Relaxed structures: amorphous Ga40In31Hf29 oxide

A learned potential made each cell by melting and quenching, and DFT then relaxed it at 0 K.

A cell of the glass, with its volume free (Ga15Hf11In11O61), relaxed in r2SCAN+rVV10:
98
Lattice="10.7084 0 0 0 10.7084 0 0 0 10.7084" pbc="T T T"
Ga 4.277 8.357 0.35
Ga 1.014 9.934 0.266
O 0.956 1.203 0.468
O 10.587 6.535 0.512
Ga 8.02 3.427 0.577
Hf 8.278 10.598 0.651
O 2.996 9.875 0.765
O 3.731 1.906 1.01
O 1.211 3.843 1.026
Ga 5.595 5.283 0.965
O 7.683 8.72 0.991
Hf 1.848 5.847 1.062
O 3.735 5.091 1.154
Hf 8.718 7.028 1.248
O 7.499 5.424 1.399
O 6.498 0.602 1.477
O 1.022 9.008 1.942
Hf 1.954 2.163 2.002
Ga 5.245 1.926 2.053
O 4.857 8.86 2.118
O 9.516 0.177 2.161
O 8.224 2.996 2.375
O 5.675 3.655 2.469
Ga 2.766 9.558 2.639
O 5.653 6.084 2.939
O 9.424 5.456 3.027
O 2.029 6.027 3.021
O 9.08 8.024 3.028
Ga 6.089 10.187 3.008
Ga 10.346 9.459 3.061
O 2.092 0.477 3.224
In 3.966 4.791 3.317
O 0.417 2.56 3.513
O 3.02 3.041 3.534
Hf 7.35 4.547 3.457
O 4.908 0.86 3.576
In 9.155 1.543 3.713
Ga 4.957 7.636 3.677
Ga 10.442 4.185 3.964
O 3.221 8.361 3.98
O 7.417 0.444 4.277
O 6.196 8.825 4.349
O 0.487 8.127 4.457
Hf 9.486 6.864 4.626
O 10.157 10.53 4.604
O 8.909 3.441 4.847
In 2.268 1.673 4.972
O 7.738 5.972 4.989
O 4.068 6.166 4.993
Hf 2.083 6.957 5.035
O 6.267 3.712 5.121
O 0.377 5.521 5.148
In 5.863 1.674 5.33
In 7.528 9.537 5.755
O 9.157 8.295 6.096
Hf 0.28 9.473 6.083
O 3.99 1.64 6.223
O 1.425 0.417 6.388
O 1.804 3.259 6.427
In 7.822 4.483 6.532
O 1.975 8.441 6.466
O 6.821 0.483 6.882
In 4.399 5.56 6.94
O 2.233 5.949 6.953
Ga 0.838 4.687 7.072
O 9.686 5.087 7.379
Ga 3.182 2.64 7.54
O 9.924 10.387 7.624
O 6.444 5.648 7.692
O 6.972 8.721 7.738
O 7.406 2.985 7.922
O 4.327 7.302 8.075
Ga 1.019 0.669 8.164
O 4.37 3.889 8.155
In 8.606 1.364 8.262
O 10.53 2.116 8.325
O 0.143 7.562 8.442
In 2.294 7.826 8.466
Ga 6.099 10.398 8.488
Hf 6.188 7.233 8.838
In 9.11 8.813 8.755
Ga 5.858 3.088 8.923
O 5.257 1.325 9.023
O 2.335 1.85 8.959
O 0.944 4.601 9.097
Hf 10.035 5.887 9.249
O 1.782 9.947 9.166
O 7.737 10.519 9.364
O 4.92 9.427 9.595
O 8.285 6.983 9.667
In 3.617 0.562 10.062
Hf 0.168 2.91 10.158
O 9.363 4.281 10.337
O 8.898 1.858 10.538
O 9.956 9.619 10.508
O 6.295 3.77 10.564
O 2.668 7.343 10.575
O 5.505 6.908 10.698

A cell of the glass, with its volume free (Ga16Hf11In12O64), relaxed in r2SCAN+rVV10:
103
Lattice="10.9184 0 0 0 10.9184 0 0 0 10.9184" pbc="T T T"
O 4.882 8.032 0.023
Ga 0.103 3.027 0.14
O 1.988 2.939 0.19
O 10.578 8.352 0.247
O 1.226 6.006 0.376
O 7.643 8.867 0.766
Ga 2.636 4.628 0.852
O 6.542 6.23 0.961
O 4.936 1.816 1.087
O 3.919 10.185 1.148
Hf 3.028 0.979 1.18
O 9.249 6.479 1.303
O 7.775 3.741 1.527
In 5.946 9.893 1.529
Ga 4.963 6.962 1.563
Ga 10.563 0.494 1.709
O 10.734 2.315 1.842
O 1.369 10.702 1.836
O 3.54 5.921 1.937
Hf 9.253 8.469 1.852
O 1.478 4.581 2.443
Hf 7.807 5.541 2.385
In 1.574 6.677 2.415
In 6.761 2.215 2.532
O 6.997 0.173 2.84
O 9.902 10.162 2.839
O 5.414 8.236 2.884
O 2.617 1.971 2.992
Ga 1.051 3.007 3.16
O 0.018 7.812 3.237
O 2.536 8.399 3.216
Ga 1.008 9.584 3.372
O 8.248 7.556 3.49
O 6.269 5.676 3.726
O 9.253 4.985 3.757
O 8.482 2.099 3.947
O 5.339 2.965 3.874
Ga 3.822 2.01 4.433
Hf 6.52 7.848 4.528
Ga 7.91 0.242 4.553
O 1.274 10.804 4.731
O 0.219 3.081 4.77
Ga 3.312 7.94 4.792
Ga 9.202 3.553 4.94
In 10.005 6.599 4.862
Hf 5.331 4.579 5.145
O 3.901 6.223 5.234
O 3.312 3.597 5.281
O 7.168 9.51 5.339
O 3.914 0.488 5.425
O 9.475 10.681 5.541
In 10.859 1.233 5.636
O 6.678 1.11 5.65
O 1.038 6.158 5.704
O 4.797 8.587 5.752
O 2.053 8.612 5.974
O 6.916 3.91 6.192
O 6.554 6.583 6.156
O 9.475 5.048 6.382
Hf 2.476 4.988 6.454
O 9.948 7.931 6.466
Hf 2.415 10.536 6.51
O 9.299 2.38 6.596
In 5.672 10.552 6.737
Ga 7.396 2.26 6.924
O 1.434 1.244 7.14
Ga 0.844 7.634 7.085
Ga 9.696 9.658 7.062
O 4.491 4.839 7.213
Hf 4.885 7.072 7.281
In 7.774 5.546 7.583
O 2.885 6.773 7.646
O 0.616 9.581 7.84
In 10.306 3.756 7.924
O 1.481 3.988 7.924
O 3.839 10.494 7.952
O 6.509 1.254 8.175
O 8.826 10.436 8.434
O 5.497 8.622 8.463
O 8.316 3.79 8.616
O 0.433 6.726 8.712
O 5.97 6.054 8.76
In 2.19 2.153 8.889
O 4.2 2.593 9.065
Ga 4.892 4.429 9.078
O 8.546 6.747 9.274
O 10.713 2.144 9.392
Ga 9.17 0.852 9.578
In 2.369 6.665 9.652
Hf 4.151 9.663 9.86
Hf 5.828 1.74 10.018
O 2.411 8.646 10.007
In 0.737 9.811 9.986
In 6.787 7.538 10.132
O 2.462 0.418 10.156
O 6.209 3.756 10.208
O 3.575 5.109 10.199
Hf 10.203 6.494 10.4
O 5.812 10.688 10.397
Ga 8.049 3.699 10.515
O 7.934 1.787 10.561
O 9.906 4.412 10.608
O 10.2 0.065 10.896

A cell of the glass, with its volume free (Ga14Hf11In12O61), relaxed in r2SCAN+rVV10:
98
Lattice="10.813 0 0 0 10.813 0 0 0 10.813" pbc="T T T"
Hf 10.187 6.622 0.019
In 7.193 4.053 0.115
O 0.642 8.296 0.086
In 9.75 1.635 0.302
O 10.51 3.545 0.262
O 1.257 5.826 0.258
Hf 2.549 7.581 0.392
O 4.099 8.846 0.364
O 0.825 0.449 0.657
In 4.505 1.92 0.747
O 5.548 0.1 0.933
O 9.149 8.257 0.871
O 8.988 10.705 0.952
Hf 0.113 9.637 1.476
O 3.402 6.487 1.733
O 8.087 2.807 1.764
O 6.754 5.284 1.787
O 9.601 5.893 1.806
In 7.653 7.117 1.943
O 2.152 9.072 1.988
O 4.807 3.312 2.254
O 1.743 3.827 2.253
In 10.163 3.952 2.284
O 6.092 8.563 2.328
Hf 4.297 9.834 2.296
O 3.351 0.969 2.445
Ga 2.296 5.544 2.757
O 10.13 1.709 2.955
Ga 8.281 1.385 3.061
In 6.512 3.893 3.3
Hf 3.175 2.778 3.4
O 0.033 9.336 3.518
O 1.006 6.575 3.651
O 8.233 10.466 3.69
O 5.493 10.804 3.801
O 8.184 7.868 3.902
Ga 6.704 9.372 3.87
O 3.887 8.728 4.027
In 1.852 8.429 4.074
O 3.29 4.964 4.21
O 7.214 2.223 4.328
O 10.256 4.147 4.281
Ga 9.364 9.268 4.546
In 0.034 2.098 4.852
O 4.73 3 4.901
O 6.432 5.408 4.939
O 2.046 2.574 5.017
Ga 0.023 5.708 4.999
Ga 7.464 6.889 5.394
Hf 5.659 1.217 5.459
O 6.337 8.485 5.572
Hf 4.555 4.986 5.659
O 9.306 6.487 5.743
O 0.505 0.309 5.915
Ga 4.339 8.801 5.865
O 2.232 8.806 6.139
O 4.047 10.731 6.128
O 6.933 0.036 6.341
O 4.267 6.902 6.411
O 9.184 9.35 6.356
O 1.108 5.865 6.49
O 10.67 3.088 6.621
Ga 2.253 0.063 6.698
In 1.781 3.773 6.928
O 5.854 2.242 7.337
O 3.742 4.332 7.367
O 8.836 1.497 7.463
Hf 7.272 9.359 7.494
Ga 9.253 6.218 7.564
O 7.585 7.22 7.56
Hf 10.166 10.785 7.613
O 2.439 1.734 7.699
In 1.307 7.698 7.704
O 8.589 4.613 7.975
O 5.187 8.839 8.067
O 1.262 10.021 8.239
Ga 4.405 7.06 8.259
Ga 7.226 1.71 8.438
Hf 9.865 3.189 8.405
In 4.214 2.65 8.576
O 10.408 7.001 8.736
O 0.857 4.093 8.834
O 9.024 9.574 8.8
O 6.859 0.003 9.094
O 2.802 7.345 9.112
O 10.67 1.328 9.166
O 5.43 5.933 9.229
Ga 7.001 6.777 9.328
O 3.929 0.584 9.595
In 1.85 0.85 9.662
O 8.279 2.591 9.767
Hf 5.22 9.937 9.965
O 5.669 2.888 10.101
O 6.84 8.459 10.156
O 8.25 5.899 10.325
O 2.799 2.782 10.423
Ga 8.313 9.538 10.509
Ga 1.47 4.042 10.61

A cell of the glass, with its volume free (Ga16Hf11In12O64), relaxed in r2SCAN+rVV10:
103
Lattice="10.9305 0 0 0 10.9305 0 0 0 10.9305" pbc="T T T"
O 2.93 3.036 0.008
In 6.906 4.979 0.067
O 2.007 0.31 0.241
Ga 10.581 10.36 0.193
O 10.632 6.738 0.328
O 5.092 4.254 0.455
O 3.971 6.943 0.631
O 6.898 7.144 0.552
Hf 1.285 2.245 0.738
In 2.03 6.19 0.953
Ga 3.636 10.635 0.959
O 9.337 9.16 1.053
O 4.806 1.076 1.234
O 0.889 4.403 1.329
O 10.682 0.93 1.373
O 8.502 4.545 1.371
O 7.737 1.076 1.813
In 5.359 7.94 1.843
In 4.227 3.124 1.949
O 6.366 9.748 2.036
O 3.723 9.318 2.217
In 10.228 7.617 2.309
O 1.414 7.66 2.29
Ga 9.352 1.383 2.598
O 2.244 2.267 2.592
Ga 5.91 0.692 2.734
O 3.254 4.952 2.846
Ga 9.015 4.597 3.088
Ga 7.862 9.711 3.065
O 5.825 2.573 3.193
O 10.004 2.995 3.326
Ga 2.374 8.838 3.332
In 1.215 4.456 3.399
O 8.26 7.913 3.379
O 10.354 5.821 3.467
O 9.393 10.681 3.547
O 5.46 6.787 3.661
O 1.487 10.426 3.703
O 4.094 0.609 3.972
O 7.689 4.97 4.299
O 6.806 10.78 4.288
Hf 2.18 1.276 4.379
O 10.898 8.362 4.44
Hf 3.77 5.986 4.573
Ga 10.777 10.155 4.621
Hf 7.229 6.924 4.796
O 3.315 8.163 4.792
O 1.271 3.049 4.914
In 6.653 3.278 4.934
O 1.754 5.882 4.934
O 8.508 2.04 5.148
O 4.873 4.446 5.384
O 0.207 0.757 5.598
Hf 10.322 2.782 5.575
Hf -0.001 6.714 5.622
Ga 4.742 0.735 5.67
Ga 7.649 0.515 5.775
O 6.301 8.425 5.787
O 10.143 4.75 6.022
O 8.935 7.163 6.072
O 3.115 1.49 6.187
O 6.186 1.667 6.202
Hf 4.332 8.494 6.523
O 4.1 6.494 6.624
O 8.717 10.311 6.785
O 4.952 10.363 6.916
O 6.871 6.24 6.957
O 7.197 3.801 7.153
Hf 5.332 5.021 7.291
O 0.458 7.613 7.298
In 7.725 8.372 7.461
O 10.259 2.537 7.585
In 8.719 5.234 7.574
In 10.232 0.42 7.913
Ga 2.772 1.758 7.963
O 3.07 8.839 8.179
O 1.314 0.543 8.308
O 4.885 3.195 8.321
O 2.298 3.496 8.308
Ga 6.639 2.53 8.39
O 5.607 8.314 8.424
O 6.81 0.737 8.585
Ga 0.513 3.616 8.584
O 10.722 5.324 8.733
Hf 5.358 10.317 8.961
O 3.774 0.664 9.059
O 4.622 5.629 9.129
O 8.997 8.093 9.137
Hf 0.151 7.41 9.236
Ga 2.285 10.257 9.376
O 8.303 5.393 9.587
Hf 3.913 7.481 9.623
O 9.53 0.261 9.847
Ga 4.051 3.927 9.832
O 2.031 6.749 9.798
O 0.71 9.272 9.983
O 7.31 2.882 10.093
O 0.009 2.98 10.265
O 6.908 9.866 10.301
O 4.049 9.468 10.443
In 7.693 0.915 10.65
Ga 8.001 8.438 10.736
In 9.968 4.785 10.838

A cell of the glass, with its volume free (Ga15Hf11In11O61), relaxed in r2SCAN+rVV10:
98
Lattice="10.812 0 0 0 10.812 0 0 0 10.812" pbc="T T T"
O 7.116 2.993 0.339
O 10.495 4.386 0.261
Ga 10.543 6.255 0.348
Hf 8.9 1.505 0.361
Ga 7.321 7.473 0.514
O 10.017 10.664 0.451
O 0.315 1.999 0.577
O 6.129 5.913 0.591
O 1.977 9.561 0.615
O 8.619 6.054 0.664
O 1.545 6.181 1.057
O 3.678 7.671 1.137
O 10.613 7.979 1.146
O 4.366 10.533 1.195
In 3.22 2.755 1.4
O 7.105 0.736 1.497
Ga 6.183 9.944 1.591
O 4.101 4.614 1.728
Hf 1.755 7.969 2.018
O 7.522 8.571 2.011
Hf 10.662 3.568 2.061
O 9.069 2.403 2.297
Ga 5.704 5.226 2.311
O 1.705 3.27 2.63
Ga 3.769 10.552 2.932
In 7.127 2.074 3.097
O 2.253 9.592 3.339
O 3.696 1.554 3.357
O 6.659 4.073 3.392
O 5.459 9.824 3.356
O 10.655 5.013 3.454
O 5.723 6.698 3.532
O 2.662 6.782 3.579
Ga 7.323 7.806 3.621
In 2.037 4.766 4.046
O 0.259 7.945 4.048
O 8.335 6.429 4.2
O 6.688 1.043 4.795
Hf 4.208 6.908 4.859
Hf 10.235 6.336 4.982
O 7.632 9.036 4.969
Ga 3.02 1.754 5.137
Hf 1.206 9.404 5.117
Ga 6.075 10.078 5.125
O 1.591 2.908 5.283
O 3.686 4.956 5.341
In 7.112 5.125 5.293
O 4.646 8.754 5.482
O 2.567 0.038 5.688
O 1.019 5.537 5.896
O 10.461 10.426 5.866
Ga 9.021 9.263 6.163
O 5.527 6.277 6.34
O 6.346 3.767 6.524
O 8.938 5.201 6.453
O 2.117 8.306 6.544
O 4.199 2.003 6.551
O 9.982 7.737 6.622
In 6.463 1.764 6.777
Ga 1.288 3.939 6.775
O 8.581 2.163 6.93
O 5.868 10.537 7.013
In 3.743 9.725 7.094
In 4.467 4.217 7.288
O 8.425 10.101 7.657
In 9.865 0.777 7.845
Ga 8.926 3.721 7.86
O 7.107 7.754 7.926
O 2.546 3.508 8.075
O 10.781 4.059 8.056
Ga 5.469 6.937 8.064
In 8.848 6.69 8.157
In 1.144 7.947 8.337
In 3.542 1.554 8.613
O 4.814 8.613 8.559
O 0.877 1.405 8.665
O 5.407 2.625 8.781
O 7.917 4.925 8.905
Hf 6.77 9.645 8.867
O 2.732 10.306 8.916
O 4.587 5.608 8.97
O 0.115 9.611 9.134
O 10.568 6.763 9.33
O 9.423 2.467 9.478
O 5.139 0.142 9.601
O 2.692 7.482 9.61
Hf 0.853 3.243 9.714
O 7.677 0.514 9.778
O 8.294 8.404 9.978
Ga 6.198 1.637 10.119
Hf 1.128 0.22 10.395
Hf 3.858 9.208 10.44
O 2.709 1.611 10.576
O 2.43 4.179 10.567
Ga 9.892 8.966 10.589
Ga 7.517 4.73 10.677
Hf 3.358 5.932 10.796
O 5.98 8.827 10.801

A cell of the glass, with its volume free (Ga14Hf11In12O61), relaxed in r2SCAN+rVV10:
98
Lattice="10.6267 0 0 0 10.6267 0 0 0 10.6267" pbc="T T T"
O 4.789 3.878 0.13
In 0.738 4.031 0.16
In 0.003 0.297 0.339
O 2.918 5.663 0.327
Hf 5.47 1.934 0.514
O 7.302 3.209 0.513
O 8.196 6.277 0.488
O 10.255 2.364 0.809
O 5.115 7.243 0.851
O 4.32 10.505 1.056
Ga 9.989 6.647 1.387
In 3.015 7.455 1.43
O 9.94 8.463 1.635
O 8.883 0.348 1.701
O 3.826 2.302 1.892
Hf 3.775 4.383 1.946
O 6.926 8.78 1.866
O 1.727 4.256 2.021
Hf 7.609 4.564 1.975
O 9.709 4.956 2.132
O 0.957 10.582 2.121
O 6.287 1.371 2.291
Ga 8.518 9.36 2.431
Ga 5.917 7.246 2.534
O 5.738 4.09 2.57
O 1.01 6.886 2.556
In 2.772 0.661 2.73
In 9.476 1.962 2.793
In 5.594 10.093 2.798
O 4.011 6.226 2.903
O 2.806 8.882 3.009
O 7.327 6.266 3.135
Hf 0.739 8.869 3.238
O 8.034 3.289 3.504
Hf 0.609 4.966 3.533
Hf 5.32 2.406 3.817
O 0.375 3.003 3.85
O 5.339 8.3 3.973
O 4.329 0.604 4.088
O 3.7 3.588 4.092
O 9.491 9.199 4.091
In 3.473 7.431 4.576
O 7.006 10.248 4.563
O 1.517 0.51 4.665
O 9.842 6.204 4.775
O 9.268 1.348 5.087
O 1.821 5.617 5.067
In 7.794 6.56 5.15
O 1.423 8.29 5.152
Ga 8.648 10.259 5.37
Hf 0.597 2.129 5.666
O 5.952 2.219 5.706
In 7.924 2.998 5.682
Ga 5.956 9.259 5.763
O 6.93 4.847 5.868
Ga 0.589 6.811 5.881
In 3.446 4.39 5.969
O 4.362 6.24 6.055
O 4.133 8.845 6.244
In 2.51 10.171 6.226
O 9.836 3.627 6.29
O 6.926 7.853 6.424
O 1.956 3.163 6.692
O 8.963 9.765 7.105
O 3.564 1.081 7.184
O 6.318 10.513 7.244
O 0.756 0.945 7.336
Ga 4.347 7.409 7.539
O 0.125 6.406 7.619
O 4.735 3.835 7.737
Ga 9.854 4.742 7.702
Ga 6.511 4.843 7.676
O 1.491 9.016 7.728
Hf 5.476 1.65 7.767
O 7.252 3.031 7.937
O 8.232 5.676 8.118
Ga 10.54 10.076 8.083
O 2.857 6.441 8.297
Ga 2.254 1.859 8.364
Ga 7.649 10.204 8.569
O 5.507 6.245 8.729
O 4.472 8.82 9.001
Hf 1.372 7.553 9.125
O 10.046 3.734 9.183
O 9.331 0.458 9.282
Hf 3.754 4.815 9.335
O 10.172 8.593 9.322
O 2.25 3.47 9.372
Hf 8.822 7.067 9.42
O 7.405 8.529 9.428
O 4.285 1.371 9.512
O 6.752 1.026 9.558
O 1.788 0.529 9.742
In 8.502 2.424 9.666
Ga 5.754 7.839 9.906
Ga 3.439 10.195 10.043
O 0.137 6.265 10.312
O 2.252 8.638 10.555
